Relaxed structures: Co on SiGe(001)

The contact is strained to fit the semiconductor's face, in one or more orientations, and the learned potential PET-MAD chose the terminations. DFT then relaxed each cell, with the semiconductor's middle held.

A periodic cell with two interfaces (Co102Ge54Si62), relaxed in r2SCAN:
218
Lattice="7.8412 0 0 0 11.7618 0 -0.1267 -4.2221 37.3698" pbc="T T T"
Ge 0 1.96 0.693
Ge 3.921 1.96 0.693
Ge 0 5.881 0.693
Ge 3.921 5.881 0.693
Ge 0 9.802 0.693
Ge 3.921 9.802 0.693
Si 1.96 1.96 2.079
Si 5.881 1.96 2.079
Si 1.96 5.881 2.079
Si 5.881 5.881 2.079
Si 1.96 9.801 2.079
Si 5.881 9.801 2.079
Ge 1.96 0 3.465
Ge 5.881 0 3.465
Ge 1.96 3.921 3.465
Ge 5.881 3.921 3.465
Ge 1.96 7.841 3.465
Ge 5.881 7.841 3.465
Si 0 0 4.851
Si 3.921 0 4.851
Si 0 3.921 4.851
Si 3.921 3.921 4.851
Si 0 7.841 4.851
Si 3.921 7.841 4.851
Ge 3.897 1.945 6.228
Ge 3.957 5.879 6.237
Ge 0.005 9.789 6.247
Ge 3.925 9.808 6.231
Ge 0.005 1.972 6.255
Ge -0.013 5.888 6.264
Si 5.85 1.907 7.604
Si 1.994 5.913 7.592
Si 1.977 9.765 7.624
Si 5.873 9.815 7.633
Si 1.97 2.011 7.663
Si 5.874 5.85 7.7
Ge 1.884 -0.017 8.956
Ge 5.81 3.792 9.032
Ge 2.078 4.022 9.04
Ge 5.858 7.886 9.04
Ge 5.858 -0.002 9.07
Ge 2.151 7.817 9.055
Si 0.083 7.802 10.247
Si 3.809 0.023 10.334
Si 0.019 3.8 10.257
Si -0.007 -0.057 10.469
Si 3.977 4.254 10.611
Si 4.078 7.683 10.692
Ge 6.943 5.676 11.434
Ge 0.509 9.746 11.748
Ge 3.292 1.897 11.751
Ge 0.428 1.952 11.806
Ge 3.742 9.949 11.859
Co 4.681 5.968 12.073
Ge 2.274 6.089 12.162
Co 0.317 7.44 12.447
Co 3.191 3.971 12.767
Co 0.118 -0.092 13.236
Si 6.041 7.437 13.432
Co 3.898 8.081 13.426
Co 2.031 9.853 13.511
Si 5.928 0.604 13.719
Co 7.078 5.407 13.735
Co 1.821 1.865 13.763
Co 7.115 2.668 13.825
Si 1.139 4.099 13.75
Si 5.227 4.172 13.822
Co 5.3 10.143 13.766
Co 4.309 2.034 13.852
Si 3.324 -0.025 13.973
Co 7.501 9.194 13.969
Si 1.698 7.647 14.213
Co 3.443 5.882 14.306
Co 1.486 -0.356 15.421
Co 3.405 3.833 15.405
Co 7.503 7.126 15.404
Co 7.533 1.074 15.531
Co 1.412 5.549 15.524
Co 5.453 8.468 15.508
Co 3.508 9.854 15.488
Co 5.545 2.473 15.747
Co 5.284 6.02 15.686
Co 6.961 -1.285 15.774
Co 4.979 0.118 15.774
Co 1.1 2.992 15.846
Co 7.053 4.414 15.841
Co 3.035 1.526 15.914
Co 1.208 9.079 15.915
Co 3.219 7.54 15.955
Co 3.208 5.572 17.271
Co 5.129 -1.759 17.39
Co 3.131 -0.326 17.401
Co 5.092 4.164 17.36
Co 1.234 7.113 17.371
Co 7.11 8.568 17.367
Co 1.176 1.167 17.456
Co 7.103 2.674 17.497
Co 6.76 6.097 17.63
Co 0.795 -1.189 17.685
Co 6.65 0.236 17.652
Co 2.781 3.142 17.692
Co 0.883 4.655 17.672
Co 4.822 7.578 17.678
Co 4.681 1.646 17.77
Co 2.82 9.071 17.759
Co 6.793 4.289 19.239
Co 4.856 5.731 19.233
Co 0.926 8.685 19.248
Co 6.772 -1.641 19.256
Co 4.78 -0.233 19.301
Co 2.804 1.27 19.293
Co 0.888 2.78 19.274
Co 2.878 7.145 19.259
Co 4.419 3.287 19.516
Co 2.468 4.748 19.524
Co 0.539 6.267 19.521
Co 2.471 -1.14 19.628
Co 0.478 0.314 19.597
Co 6.348 1.768 19.589
Co 6.422 7.688 19.556
Co 4.429 9.113 19.601
Co 0.548 -1.541 21.14
Co 6.441 -0.042 21.122
Co 4.42 1.371 21.112
Co 0.622 4.419 21.102
Co 2.484 2.876 21.15
Co 6.516 5.817 21.152
Co 4.535 7.238 21.186
Co 2.578 8.719 21.2
Co 0.193 1.93 21.412
Co 6.013 3.381 21.367
Co 4.056 4.844 21.36
Co 2.142 6.328 21.447
Co 0.283 7.818 21.438
Co 6.071 9.259 21.433
Co 4.1 -1.066 21.531
Co 2.122 0.445 21.515
Co 6.039 1.516 22.931
Co 4.116 3.016 22.885
Co 6.293 7.441 22.916
Co 2.179 -1.486 22.961
Co 0.193 0.093 22.987
Co 2.184 4.484 23.007
Co 7.617 3.555 23.105
Co 4.212 8.687 23.126
Co 5.813 -0.934 23.249
Co 5.652 4.997 23.225
Co 0.297 5.967 23.157
Co 3.747 0.598 23.343
Co 0.05 -2.347 23.365
Co 1.828 2.039 23.388
Co 3.711 6.279 23.382
Co 1.798 7.851 23.486
Si 3.865 -1.4 24.483
Si 5.691 3.144 24.637
Si 6.08 -2.683 24.69
Si 1.656 0.042 24.774
Co 7.568 1.846 24.831
Si 5.557 6.575 24.92
Si 1.233 3.677 25.045
Si 5.538 0.519 25.054
Co 3.529 3.876 25.094
Co 7.192 4.867 25.141
Co 1.822 5.914 25.102
Co 7.637 7.496 25.186
Co 7.394 -0.73 25.291
Si 3.359 7.691 25.308
Co 1.822 -2.227 25.525
Co 3.534 0.011 26.06
Co 1.894 1.853 26.107
Ge 4.135 2.198 26.663
Ge 3.76 5.486 26.81
Ge 7.612 -2.475 26.877
Ge 7.639 0.968 26.986
Ge -0.02 6.056 27.035
Ge 3.791 -2.099 27.05
Si 1.768 -2.276 28.326
Si 1.857 1.592 28.289
Si 5.764 5.598 28.267
Si 5.769 -2.329 28.388
Si 5.78 1.701 28.36
Si 1.897 5.629 28.38
Ge 1.811 -0.316 29.724
Ge 5.684 -0.302 29.715
Ge 1.847 3.59 29.684
Ge 5.82 3.659 29.727
Ge 5.721 7.495 29.766
Ge 1.86 7.561 29.767
Si 3.76 -0.317 31.136
Si 7.677 -0.292 31.108
Si -0.086 3.626 31.133
Si 3.816 3.62 31.096
Si 7.712 7.532 31.125
Si 3.791 7.544 31.165
Ge 3.794 -2.262 32.518
Ge 7.715 -2.262 32.518
Ge 3.794 1.659 32.518
Ge 7.715 1.659 32.518
Ge 3.794 5.579 32.518
Ge 7.715 5.579 32.518
Si 1.834 -2.262 33.904
Si 5.754 -2.262 33.904
Si 1.834 1.659 33.904
Si 5.754 1.659 33.904
Si 1.834 5.579 33.904
Si 5.754 5.579 33.904
Ge 1.834 -0.302 35.291
Ge 5.754 -0.302 35.291
Ge 1.834 3.619 35.291
Ge 5.754 3.619 35.291
Ge 1.834 7.54 35.291
Ge 5.754 7.54 35.291
Si 3.794 -0.302 36.677
Si 7.715 -0.302 36.677
Si 3.794 3.619 36.677
Si 7.715 3.619 36.677
Si 3.794 7.54 36.677
Si 7.715 7.54 36.677
